Relaxed structures: CoSb on amorphous HfSiO4

The learned potential PET-MAD made the oxide and the electrode by melting and quenching. DFT then relaxed the atoms toward forces of 0.1 eV/Å.

A periodic stack of oxide and electrode (Co30Hf19O76Sb30Si19), relaxed in r2SCAN:
174
Lattice="10.5 0 0 0 10.5 0 0 0 27.1402" pbc="T T T"
O 7.029 6.959 0.072
O 6.608 2.311 0.327
O 0.689 0.963 0.433
Si 9.715 1.726 0.529
O 1.719 8.981 0.564
O 5.415 9.067 0.641
Hf 5.522 0.805 1.142
O 0.179 6.357 1.133
Si 6.744 8.177 1.11
Hf 10.053 8.23 1.108
O 8.182 8.935 1.132
O 3.813 6.536 1.329
O 5.81 4.806 1.529
O 3.269 3.854 1.583
O 3.521 0.871 1.679
Si 4.258 5.103 1.909
O 9.039 1.858 1.987
O 8.765 4.634 1.955
Hf 1.77 10.348 2.132
Hf 7.146 3.501 2.163
O 6.787 0.209 2.441
Si 9.895 5.674 2.38
O 10.343 9.752 2.477
O 5.415 2.296 2.612
O 6.515 7.585 2.613
O 9.111 7.098 2.824
Hf 3.551 2.49 3.033
O 2.53 8.833 3.104
Hf 8.585 0.096 3.238
O 4.112 4.975 3.563
O 0.371 5.318 3.597
O 1.825 1.164 3.676
Si 7.751 7.546 3.676
O 7.02 3.935 4.101
O 8.108 8.973 4.262
Si 2.694 8.409 4.665
O 7.525 6.438 4.795
O 3.93 7.351 4.844
O 8.949 1.09 4.892
O 3.667 2.007 5.035
Si 4.027 5.733 5.016
Si 2.518 0.892 5.205
O 1.363 7.652 5.213
Si 6.901 5.02 5.277
O 2.997 9.846 5.394
Hf 0.839 5.761 5.465
O 10.17 3.723 5.618
O 2.677 5.166 5.708
O 5.38 5.307 5.78
O 1.333 1.149 6.259
Hf 10.033 1.862 6.276
O 7.756 4.614 6.586
Si 9.3 4.342 6.961
O 10.181 5.678 7.137
O 9.347 2.968 7.832
Sb 5.266 2.936 8.317
Sb 2.319 2.751 8.903
Sb 3.738 5.443 9.194
Sb 2.947 10.114 9.586
Sb 6.586 6.546 9.738
Sb 5.782 9.524 10.157
Co 4.406 1.66 10.329
Co 5.754 4.23 10.474
Sb 6.91 1.967 10.575
Sb 10.15 0.077 10.724
Co 1.895 4.417 10.838
Sb 9.559 7.032 10.822
Co 1.784 1.548 11.021
Sb 10.271 3.082 11.428
Sb 2.216 6.926 11.364
Co 1.636 9.403 11.629
Sb 3.852 3.514 11.89
Co 4.049 8.793 11.904
Co 6.333 7.786 12.115
Co 0.183 5.339 12.297
Co 5.677 0.381 12.363
Co 8.532 1.337 12.416
Sb 6.957 5.413 12.369
Sb 3.169 0.556 12.854
Sb 7.796 9.521 12.984
Co 1.678 2.893 13.177
Co 8.784 6.954 13.215
Co 2.422 5.275 13.351
Sb 4.311 6.92 13.645
Sb 0.616 8.5 13.658
Co 5.175 4.478 13.765
Sb 6.465 2.241 13.9
Co 5.3 9.185 13.963
Sb 10.337 1.349 14.133
Sb 9.232 4.614 14.324
Co 0.566 6.188 14.468
Co 6.951 7.701 14.719
Co 2.977 9.286 14.691
Co 4.684 0.739 14.908
Co 9.051 8.856 14.997
Co 2.287 1.356 15.222
Co 8.501 2.511 15.291
Sb 3.215 3.84 15.323
Co 0.748 3.497 15.389
Co 2.582 6.455 15.634
Co 0.613 10.09 15.694
Co 8.907 6.679 15.789
Co 5.577 3.149 16.022
Sb 6.541 5.566 15.985
Co 4.807 7.638 16.006
Co 0.66 7.844 16.15
Sb 6.351 9.719 16.232
Co 8.757 0.264 16.346
Sb 0.456 5.452 16.964
Sb 0.368 1.696 17.101
Sb 2.75 8.838 17.09
Sb 4.023 1.453 17.199
Sb 7.365 2.109 17.461
Sb 9.303 8.603 17.53
Sb 4.045 5.779 17.57
O 6.08 6.396 19.664
O 7.012 9.158 19.764
Si 6.81 7.635 20.331
O 4.544 0.366 20.921
O 2.849 5.987 20.986
O 8.221 7.128 20.99
O 5.488 3.994 21.128
Hf 4.797 5.877 21.24
O 10.093 9.074 21.213
O 0.245 6.527 21.347
Hf 6.277 10.09 21.327
O 5.708 7.982 21.544
Si 9.604 7.6 21.608
O 6.995 1.552 21.712
Si 1.547 5.734 21.897
O 2.227 10.099 21.854
Si 3.474 0.588 22.085
Si 6.367 3.099 22.106
O 1.147 4.196 22.056
O 0.006 1.454 22.331
O 2.955 2.079 22.309
O 7.874 3.717 22.416
Hf 0.503 10.012 22.663
O 7.617 9.563 22.766
Hf 8.726 2.064 22.989
O 4.641 5.793 23.195
O 9.437 7.805 23.331
Hf 1.496 2.825 23.397
O 1.8 6.31 23.432
O 4.283 0.112 23.489
O 5.668 2.851 23.544
Si 7.913 8.407 23.844
O 7.112 7.062 24.087
O 1.255 8.933 24.214
O 9.911 3.166 24.274
O 9.98 0.243 24.595
O 7.673 1.415 24.668
O 2.432 3.914 24.687
Hf 3.463 5.574 24.726
O 2.165 1.07 24.783
Hf 0.553 7.076 24.919
Si 3.703 0.451 24.968
O 7.88 9.253 25.245
Si 8.545 0.217 25.371
Hf 6.066 2.79 25.483
O 7.702 4.215 25.532
O 9.95 5.517 25.454
Si 9.352 4.037 25.559
Hf 6.467 6.041 25.631
O 5.067 4.506 25.699
O 4.717 7.052 25.73
O 4.769 1.242 25.907
O 3.264 9.672 25.886
Hf 1.165 10.058 25.929
O 2.219 6.817 25.965
O 10.273 8.466 26.242
O 8.783 0.623 26.887
O 9.752 3.131 26.853
Hf 3.586 7.923 27.115

A periodic stack of oxide and electrode (Co30Hf19O76Sb30Si19), relaxed in r2SCAN:
174
Lattice="10.5 0 0 0 10.5 0 0 0 26.762" pbc="T T T"
Hf 9.517 4.502 0.009
O 1.007 4.312 0.337
O 4.726 0.619 0.41
O 8.518 0.803 0.389
O 2.151 10.245 0.391
O 3.51 5.103 0.461
O 1.383 7.334 0.503
O 2.957 2.455 0.818
Si 2.433 4.026 0.974
O 7.112 8.603 0.989
Hf 5.316 9.256 1.071
Hf 0.807 9.156 1.226
O 9.528 2.919 1.563
Hf 8.198 7.094 1.57
Si 9.268 1.343 1.708
Hf 4.538 1.904 2.034
O 5.44 3.588 1.992
O 9.162 5.281 2.049
O 0.099 0.515 2.123
O 6.554 6.089 2.17
O 5.934 0.412 2.567
O 2.483 4.11 2.595
O 9.613 8.315 2.583
O 4.392 8.488 2.666
Si 6.043 4.779 2.949
O 8.344 1.344 3.079
O 2.055 9.576 3.201
Hf 9.175 3.9 3.479
Si 7.114 0.422 3.678
O 7.269 4.015 3.675
O 3.686 1.7 3.841
Si 3.362 8.768 3.829
Si 1.657 4.03 3.943
O 0.569 5.256 3.944
O 7.635 9.409 3.937
O 0.693 2.686 4.021
Hf 1.082 0.616 4.135
O 4.923 5.172 4.076
Si 9.154 8.841 4.083
O 10.062 10.041 4.644
O 2.742 7.506 4.66
O 6.577 1.116 5.021
O 9.18 7.535 5.023
O 4.062 9.696 5.002
O 2.661 4.185 5.179
Si 4.195 4.734 5.449
Hf 4.774 1.609 5.535
O 9.22 4.434 5.481
Hf 10.252 6.017 5.608
O 1.895 0.22 5.889
O 4.933 3.466 6.113
Si 2.783 7.098 6.262
O 4.003 6.031 6.418
Si 3.219 9.95 6.432
O 1.367 6.449 6.665
O 4.175 0.548 7.111
O 3.021 8.489 7.098
Sb 7.068 3.641 9.24
Sb 9.789 0.417 9.363
Sb 3.582 2.939 9.841
Sb 6.683 0.237 9.914
Co 8.494 8.813 9.921
Sb 2.813 6.007 10.048
Sb 0.165 7.569 10.204
Sb 2.384 0.25 10.405
Sb 7.429 6.666 10.429
Sb 10.372 3.546 10.627
Co 8.429 2.128 10.659
Co 5.773 2.457 11.046
Co 0.305 1.104 11.621
Co 2.055 4.243 11.581
Co 7.739 4.402 11.567
Co 6.728 8.871 11.628
Co 8.676 10.406 11.706
Co 10.207 5.655 11.753
Sb 4.271 8.482 11.771
Co 5.246 0.307 12.117
Co 3.241 1.953 12.115
Co 9.039 7.929 12.134
Sb 5.299 4.501 12.297
Co 3.603 6.215 12.362
Co 6.367 6.725 12.788
Sb 0.579 9.375 12.937
Sb 7.509 1.936 12.997
Co 9.527 3.401 13.191
Co 5.061 2.348 13.536
Sb 1.212 2.249 13.628
Sb 8.568 5.838 13.57
Sb 1.41 6.046 13.551
Co 3.228 4.031 13.689
Sb 7.808 9.285 13.792
Co 9.593 0.77 13.957
Co 2.814 8.262 13.999
Sb 3.672 0.246 14.071
Co 5.435 8.932 14.092
Sb 4.705 6.625 14.766
Co 1.22 4.155 15.202
Co 9.761 8.895 15.168
Co 1.369 0.197 15.281
Co 3.048 2.335 15.388
Co 7.606 1.902 15.519
Sb 9.22 3.832 15.738
Co 10.132 6.193 15.68
Sb 5.439 3.12 15.872
Co 3.589 4.724 16.004
Sb 1.436 8.327 16.138
Co 3.831 9.499 16.211
Sb 6.233 10.295 16.212
Sb 9.488 0.448 16.497
Sb 8.265 7.447 16.617
Co 5.845 7.899 16.658
Co 3.388 7.129 16.858
Sb 1.29 2.31 17.107
Sb 1.52 5.505 17.384
Sb 3.942 1.181 17.678
Sb 5.114 5.694 17.894
Sb 4.344 8.648 18.572
O 10.374 1.195 19.9
O 0.646 9.048 20.059
O 9.848 3.866 20.248
O 9.528 6.503 20.548
O 4.438 3.095 20.558
O 7.361 4.868 20.588
Si 0.072 2.546 20.839
Si 0.058 10.357 20.777
O 1.708 2.751 20.898
Si 8.921 5.044 20.936
O 9.162 9.598 21.348
Si 3.229 2.455 21.422
Hf 5.592 4.491 21.41
Hf 0.131 7.771 21.556
O 3.432 0.87 21.699
O 4.349 5.946 21.768
O 2.153 8.268 22.034
O 0.899 0.117 22.189
O 9.802 2.064 22.192
O 1.015 6.037 22.496
O 9.139 4.94 22.563
O 3.459 3.265 22.84
Hf 2.981 6.69 22.944
Hf 2.829 9.99 22.939
O 6.633 0.195 22.984
Hf 8.219 9.473 23.063
O 6.29 4.162 23.202
O 6.99 7.908 23.196
Si 0.053 4.971 23.342
O 0.833 3.597 23.367
O 9.82 8.12 23.492
O 4.28 8.297 23.527
Hf 0.34 1.697 23.863
Si 5.746 7.967 24.229
Si 5.947 0.331 24.429
O 9.098 0.294 24.431
O 4.336 0.518 24.382
Si 3.175 3.617 24.392
O 1.776 0.215 24.473
O 3.016 5.25 24.489
O 1.908 7.531 24.699
O 10.293 5.462 24.873
O 5.583 6.533 24.995
O 2.106 2.584 25.069
Hf 6.061 4.553 25.064
O 6.157 9.325 25.142
O 6.861 1.417 25.269
O 4.523 3.292 25.271
O 9.568 2.492 25.411
Hf 10.482 7.545 25.358
Si 8.463 1.286 25.594
Hf 3.056 1 25.991
O 7.615 4.208 26.159
Hf 2.996 6.754 26.257
O 10.108 9.118 26.476
O 9.063 6.583 26.636
O 4.202 8.174 26.659

A periodic stack of oxide and electrode (Co30Hf19O76Sb30Si19), relaxed in r2SCAN:
174
Lattice="10.5 0 0 0 10.5 0 0 0 26.8096" pbc="T T T"
O 5.218 9.896 0.015
Hf 0.746 2.414 0.362
O 2.812 5.785 0.416
O 9.336 2.194 0.484
Hf 9.995 6.934 0.85
Si 1.788 9.54 0.898
O 7.691 10.164 0.921
O 0.897 8.237 1.173
O 4.895 7.572 1.255
Si 4.718 9.174 1.394
O 0.915 0.354 1.485
O 8.413 7.64 1.544
O 3.174 9.499 1.725
O 7.117 3.138 1.893
O 1.756 2.98 1.986
O 10.335 5.381 2.022
Hf 3.872 6.124 1.996
O 4.317 3.958 2.07
Si 5.883 3.873 2.637
O 5.65 9.659 2.614
Hf 7.778 9.154 2.713
Si 3.112 2.945 2.789
O 3.911 1.575 2.914
O 6.008 5.5 2.879
Si 0.222 0.298 3.079
O 9.644 9.622 3.154
O 9.966 1.694 3.34
O 2.724 6.789 3.398
Si 10.048 5.425 3.605
Hf 8.159 2.318 3.849
O 8.439 5.223 3.839
O 7.272 0.571 3.886
O 5.947 3.058 4.027
O 7.2 7.643 4.017
O 1.469 0.055 4.064
Hf 5.173 0.637 4.109
O 2.893 3.712 4.199
Si 7.045 6.072 4.151
O 0.157 6.821 4.179
O 0.263 4.21 4.411
Si 1.714 6.98 4.681
O 3.941 9.764 4.696
Si 1.684 4.177 5.22
Si 2.419 9.886 5.224
O 6.404 5.394 5.459
O 1.878 8.364 5.463
O 7.947 2.786 5.675
O 1.997 5.71 5.661
O 4.962 1.616 5.883
Hf 6.061 3.519 6.141
O 1.691 3.128 6.416
O 2.434 0.326 6.525
Hf 3.276 2.109 7.002
O 4.374 3.766 7.109
Sb 7.215 1.696 8.66
Sb 10.446 2.105 9.355
Sb 6.345 4.342 9.491
Sb 9.871 4.964 9.47
Sb 2.529 5.753 9.794
Sb 3.404 2.326 9.942
Co 8.291 3.033 10.551
Sb 5.95 10.227 10.707
Co 5.858 2.25 10.836
Co 1.382 3.695 10.782
Sb 1.443 8.474 10.853
Co 4.184 4.466 11.204
Sb 5.602 6.518 11.477
Co 0.601 6.103 11.576
Sb 9.028 0.805 11.714
Co 3.934 0.849 11.91
Co 3.186 6.995 11.999
Sb 9.246 7.603 12.156
Sb 9.728 4.072 12.326
Co 5.325 8.697 12.649
Co 7.636 9.438 12.56
Sb 1.882 2.168 12.722
Co 7.677 2.594 12.942
Sb 5.156 2.935 13.05
Co 6.061 0.593 13.166
Sb 3.088 9.428 13.171
Co 7.066 7.176 13.412
Co 0.975 8.051 13.457
Co 10.058 1.939 13.717
Co 4.771 5.314 13.653
Sb 1.987 5.714 13.691
Co 9.736 6.013 14.13
Sb 7.313 4.819 14.22
Co 8.092 0.601 14.33
Co 3.839 1.244 14.379
Co 3.066 3.674 14.355
Co 8.854 8.569 14.502
Co 6.565 9.351 14.638
Sb 0.145 10.211 14.556
Sb 5.15 7.404 14.921
Co 1.594 1.916 15.307
Sb 10.321 3.763 15.469
Co 2.453 10.055 15.527
Co 5.936 1.02 15.58
Co 7.694 2.671 15.551
Co 5.072 3.416 15.615
Co 3.748 5.758 16.008
Sb 1.905 7.661 16.126
Co 9.691 1.379 16.212
Co 8.417 4.977 16.436
Sb 9.503 7.155 16.444
Co 3.646 1.485 16.677
Sb 7.955 10.127 16.693
Sb 4.602 9.711 16.785
Sb 2.652 3.724 16.889
Sb 6.035 5.176 17.176
Sb 1.282 0.582 17.497
Sb 5.807 2.263 17.785
Sb 8.742 2.968 17.945
Sb 3.545 6.844 18.381
O 1.702 6.273 19.223
O 0.058 8.315 20.038
Si 0.69 6.854 20.303
O 10.052 5.702 20.619
O 5.811 9.795 20.579
O 3.147 0.415 20.662
O 8.48 9.8 20.689
O 0.52 0.168 21.046
O 1.516 2.655 21.121
Si 10.009 9.413 21.12
Si 4.289 9.874 21.236
O 3.784 8.351 21.29
Si 7.14 9.153 21.321
Si 1.823 1.08 21.378
O 7.297 7.531 21.538
O 6.66 4.709 21.608
O 1.408 6.833 21.811
Hf 8.295 5.657 21.884
Hf 1.048 4.466 21.951
O 3.115 5.009 21.97
O 9.304 3.722 22.088
O 7.646 1.586 22.553
Hf 4.917 4.374 22.583
O 9.888 8.686 22.576
O 5.225 2.5 22.76
Hf 3.336 7.154 22.812
O 4.482 10.43 22.751
O 6.886 9.525 22.918
O 2.063 0.987 23.058
Si 8.812 2.518 23.056
O 10.082 1.564 23.336
O 10.231 5.667 23.251
O 5.13 6.291 23.266
O 2.033 8.758 23.481
Hf 6.074 0.952 23.556
O 1.365 3.503 23.739
Hf 0.449 7.521 23.776
O 7.819 6.161 23.859
Hf 6.46 7.755 23.893
Si 1.018 1.911 23.952
O 2.132 6.338 24.317
O 4.491 8.41 24.295
O 8.418 3.229 24.529
Hf 3.24 9.975 24.514
O 4.095 4.068 24.594
O 4.297 1.268 24.935
Hf 9.22 5.097 25.053
O 7.023 0.842 25.452
O 1.079 1.427 25.457
O 7.1 8.65 25.518
Si 4.272 2.751 25.615
Hf 2.332 4.823 25.594
O 10.048 6.968 25.584
O 0.436 4.278 26.12
O 2.204 9.645 26.163
O 2.89 2.987 26.436
O 5.626 2.996 26.417
Si 6.83 9.995 26.403
Hf 7.627 2.866 26.621
O 8.114 4.81 26.609

A periodic stack of oxide and electrode (Co30Hf19O76Sb30Si19), relaxed in r2SCAN:
174
Lattice="10.5 0 0 0 10.5 0 0 0 26.6486" pbc="T T T"
O 8.659 2.393 0.089
O 3.295 3.561 0.229
Si 10.19 1.982 0.308
O 10.244 0.354 0.486
O 9.131 6.949 0.451
O 6.013 2.746 0.743
O 1.067 4.981 0.653
O 2.822 10.437 0.673
Hf 4.325 1.733 0.811
Si 7.542 3.041 1.068
O 7.859 4.595 1.19
Hf 0.361 6.742 1.19
O 6.284 7.615 1.353
O 8.713 9.187 1.638
O 0.245 2.569 1.74
O 0.909 8.93 1.842
Si 10.063 9.974 1.837
O 3.035 5.804 1.872
Hf 2.093 3.727 2.034
Si 2.483 9.602 2.04
Hf 7.864 6.334 2.113
O 5.551 0.523 2.164
O 3.648 8.537 2.195
O 3.093 2.11 2.314
O 7.848 2.164 2.529
O 9.764 6.278 2.877
O 10.082 0.351 3.196
Si 6.526 1.3 3.215
Hf 5.341 8.482 3.274
Si 3.235 6.018 3.506
O 2.259 10.327 3.5
O 0.742 4.074 3.593
O 7.061 5.237 3.59
Hf 9.924 2.528 3.666
O 7.37 7.831 3.712
O 3.22 4.401 3.889
O 4.582 6.786 3.912
O 1.815 6.638 4.024
O 7.216 0.132 4.127
O 5.829 2.39 4.148
O 4.514 9.568 4.688
O 9.03 3.973 4.77
Hf 0.156 5.731 4.752
O 9.869 8.336 4.916
Si 3.19 10.453 4.928
O 0.744 1.841 4.983
Si 7.661 4.862 5.007
Si 8.293 7.882 5.057
Hf 0.271 10.238 5.072
O 3.549 1.474 5.325
Hf 2.34 3.316 5.423
O 8.507 6.285 5.535
Si 7.542 0.019 5.758
O 9.111 0.448 5.907
O 2.018 9.903 5.925
Hf 5.448 2.603 6.084
O 6.686 4.199 6.064
O 1.1 4.719 6.101
O 7.509 8.895 6.056
O 6.491 0.916 6.547
O 3.813 3.599 6.622
Sb 6.576 3.137 9.2
Sb 7.82 7.03 9.253
Sb 5.462 8.888 9.421
Sb 4.836 5.74 9.469
Sb 3.973 1.101 10.083
Sb 7.735 0.695 10.405
Co 7.194 5.056 10.626
Sb 0.833 0.789 10.687
Sb 2.205 4.406 10.691
Sb 2.678 8.187 10.726
Co 4.648 3.547 10.839
Co 6.062 7.286 11.282
Sb 9.11 8.409 11.38
Sb 9.495 4.944 11.556
Co 5.697 10.008 11.626
Co 6.904 2.789 11.712
Co 2.587 2.272 11.85
Co 3.782 6.033 11.806
Co 0.855 9.188 12.024
Co 5.004 1.648 12.295
Co 9.402 0.325 12.372
Co 3.221 10.233 12.362
Co 0.061 6.941 12.723
Sb 5.99 5.069 12.767
Co 3.76 3.979 13.03
Co 7.37 8.916 13.074
Co 2.461 7.721 13.172
Sb 0.376 2.446 13.342
Sb 4.863 8.239 13.304
Sb 7.279 0.958 13.455
Co 10.154 4.874 14.027
Co 9.731 9.038 13.958
Sb 3.394 1.771 14.138
Sb 2.127 5.493 14.124
Co 5.887 2.997 14.249
Sb 8.423 6.843 14.211
Sb 1.599 9.626 14.374
Co 5.212 10.484 14.389
Co 9.562 0.896 14.898
Sb 8.231 3.501 15.03
Co 0.451 7.183 15.11
Co 6.562 5.34 15.238
Co 4.05 4.237 15.387
Co 6.339 7.964 15.398
Co 1.429 1.292 15.63
Co 3.606 8.691 15.711
Co 10.458 3.176 15.938
Co 7.123 1.28 15.964
Sb 8.342 9.395 16.064
Co 4.267 1.671 16.328
Sb 4.47 6.461 16.424
Co 0.249 9.748 16.421
Sb 10.168 5.482 16.795
Sb 2.307 3.328 16.948
Sb 5.459 9.996 16.938
Sb 5.959 3.373 17.026
Sb 1.603 7.733 17.308
Sb 9.489 1.395 17.406
Sb 7.212 6.505 17.432
Sb 2.546 0.068 17.578
O 9.96 8.237 19.644
O 7.72 9.699 20.178
O 6.162 1.277 20.283
O 4.265 3.128 20.388
Si 9.188 9.309 20.622
Si 0.062 7.394 20.942
O 10.407 5.828 20.97
Si 5.608 2.582 21.076
O 1.177 3.21 21.097
Si 6.558 10.426 21.062
O 5.305 9.387 21.171
O 10.139 10.459 21.179
O 6.787 3.644 21.388
O 1.338 8.146 21.533
O 2.602 0.641 21.702
Hf 2.899 2.596 21.767
O 9.232 8.096 21.87
O 2.696 5.082 22.147
Hf 0.67 4.596 22.35
Hf 1.199 10.038 22.345
O 4.098 7.368 22.422
O 7.068 0.249 22.564
O 5.013 2.153 22.592
Si 5.195 8.551 22.557
O 6.629 7.915 22.894
Si 3.74 5.913 23.016
Hf 6.751 4.162 23.284
O 10.122 3.318 23.512
O 5.026 5.107 23.501
O 8.174 5.458 23.547
Hf 8.362 7.372 23.61
O 2.13 3.031 23.671
O 4.697 9.618 23.728
O 0.351 6.513 23.76
O 0.697 0.766 23.851
Hf 6.101 0.948 24.179
Si 0.731 2.344 24.176
O 1.945 8.818 24.168
O 2.876 6.256 24.446
O 6.909 2.679 24.51
Si 1.497 7.278 24.556
O 9.308 8.658 24.832
Hf 3.437 9.724 25.343
O 4.362 0.995 25.508
O 6.95 7.507 25.531
O 7.036 10.416 25.633
O 0.679 2.447 25.813
O 1.583 7.27 26.206
O 4.463 8.334 26.164
Hf 8.141 8.986 26.304
Hf 3.083 5.462 26.452
O 5.007 5.835 26.46
Si 5.658 7.294 26.493

A periodic stack of oxide and electrode (Co30Hf19O76Sb30Si19), relaxed in r2SCAN:
174
Lattice="10.5 0 0 0 10.5 0 0 0 27.5953" pbc="T T T"
O 0.585 9.468 0.032
Hf 7.522 5.707 0.119
O 9.337 2.542 0.172
O 3.661 7.989 0.31
O 6.208 4.302 0.505
Si 4.892 3.429 0.792
O 3.509 4.384 0.89
O 8.564 10.185 1.143
Hf 0.111 6.328 1.354
O 2.216 6.322 1.541
Si 0.846 9.534 1.641
O 6.75 6.967 1.661
Hf 9.097 1.556 1.787
Hf 6.98 8.962 1.813
O 8.91 5.378 1.876
Si 3.769 8.569 1.893
O 5.121 9.499 1.94
O 0.931 4.266 2.123
Si 2.471 4.821 2.139
O 2.374 9.368 2.09
O 4.972 2.704 2.218
O 10.423 8.282 2.162
O 0.316 0.444 2.301
O 7.308 1.646 2.552
O 3.965 7.532 3.101
Si 6.217 2.607 3.274
O 9.798 2.471 3.541
O 6.802 4.107 3.513
O 3.174 4.555 3.543
O 0.472 6.337 3.489
O 7.992 8.273 3.485
Hf 7.137 6.065 3.551
Hf 10.146 4.516 3.827
Hf 9.8 7.805 4.243
Hf 0.626 1.078 4.304
O 2.457 1.515 4.29
O 0.68 9.461 4.47
O 5.693 1.886 4.612
O 8.815 5.89 4.63
O 5.925 6.686 4.902
O 1.068 4.124 5.106
Si 2.657 4.559 5.129
Hf 4.178 7.492 5.091
O 3.774 9.573 5.165
Hf 3.977 1.601 5.508
O 2.901 6.078 5.607
O 3.517 3.463 5.937
O 0.081 0.61 6.176
O 9.888 8.332 6.206
Si 0.467 9.528 6.157
Si 3.428 9.565 6.785
O 1.825 9.254 6.981
O 3.816 0.569 7.221
O 4.257 8.217 7.162
Sb 4.382 6.717 9.014
Sb 9.513 4.935 9.128
Sb 8.209 7.508 10.123
Sb 0.95 8.405 10.148
Sb 6.771 2.876 10.262
Sb 5.21 9.759 10.283
Co 3.32 8.137 10.695
Sb 2.316 5.653 11.031
Co 10.434 6.307 11.013
Co 5.886 7.337 10.965
Co 8.016 5.106 11.211
Sb 10.152 3.607 11.626
Sb 8.32 0.284 11.84
Sb 5.614 5.042 11.815
Co 5.94 1.048 11.961
Sb 3.56 2.039 12.106
Co 9.691 8.723 12.084
Co 3.693 10.122 12.31
Co 7.953 2.643 12.428
Co 1.533 7.571 12.618
Co 6.455 9.19 12.601
Sb 4.251 7.674 12.866
Sb 1.216 10.176 12.877
Co 3.463 4.367 12.971
Sb 9.149 6.457 13.065
Co 5.686 3.011 13.21
Co 1.018 5.187 13.276
Co 6.648 6.991 13.367
Co 7.459 4.645 13.777
Co 7.352 0.981 14.232
Co 2.758 0.857 14.427
Co 2.986 6.181 14.378
Co 2.761 8.878 14.443
Sb 5.072 10.498 14.364
Co 5.201 5.181 14.47
Sb 9.232 9.598 14.596
Sb 9.039 2.883 14.684
Sb 1.901 3.273 14.683
Co 0.323 1.143 14.923
Co 6.93 8.917 15.07
Co 9.624 5.371 15.249
Sb 0.812 7.233 15.182
Co 4.933 7.515 15.291
Sb 6.133 3.107 15.615
Sb 7.326 6.486 15.747
Co 1.045 9.626 15.951
Co 1.579 5.172 16.369
Co 3.558 9.976 16.37
Co 2.133 1.492 16.638
Co 0.179 3.119 16.552
Co 2.811 7.652 16.647
Sb 4.038 5.431 16.715
Sb 7.309 0.268 16.765
Sb 10.185 0.836 17.473
Sb 5.284 8.56 17.52
Sb 4.463 1.453 17.656
Sb 9.706 5.093 17.76
Sb 1.905 3.411 18.319
Sb 2.045 9.628 18.276
Sb 1.695 6.506 18.616
O 4.659 5.5 20.151
O 9.249 9.203 20.28
O 7.367 7.097 20.474
O 1.235 0.967 20.953
Hf 3.103 4.717 21.039
Si 8.646 7.907 21.05
Hf 9.904 0.336 21.222
O 7.131 4.04 21.284
O 9.846 6.858 21.338
O 8.741 1.893 21.41
O 3.164 2.786 21.383
Hf 6.186 5.74 21.364
O 1.496 5.514 21.784
Si 2.419 1.468 21.941
Si 8.377 3.341 22.025
O 9.682 4.281 21.992
O 3.502 0.294 22.228
Si 10.473 5.676 22.237
O 8.198 8.559 22.489
O 4.364 5.307 22.685
O 5.588 8.744 22.823
O 10.176 10.271 23.053
O 6.791 6.426 23.187
Si 6.939 8.01 23.321
O 1.727 1.782 23.388
O 6.143 1.178 23.533
O 7.913 3.162 23.619
Hf 4.759 10.332 23.608
O 10.41 6.032 23.82
O 2.595 4.1 24.01
Si 4.113 4.671 24.175
Si 6.534 2.533 24.314
O 5.263 3.529 24.348
Si 1.662 2.898 24.537
Si 10.495 9.967 24.576
O 0.132 3.264 24.804
O 7.2 8.507 24.873
O 1.566 9.963 24.903
O 9.946 8.497 25.175
O 3.947 0.618 25.302
O 9.576 0.383 25.629
O 3.986 5.514 25.562
O 4.7 8.752 25.552
Hf 10.396 6.53 25.666
O 7.151 2.292 25.782
Hf 9.015 2.988 25.883
O 1.865 7.465 25.943
O 2.258 2.494 26
Si 6.146 8.216 26.083
O 8.785 4.974 26.241
Hf 2.805 9.336 26.294
Si 3.437 1.542 26.538
O 6.274 6.691 26.553
Hf 9.091 9.357 26.912
O 0.921 5.525 27.14
Hf 2.899 6.199 27.068
O 4.616 2.413 27.187
O 6.95 9.051 27.277
O 9.277 7.269 27.42
O 2.89 0.397 27.529
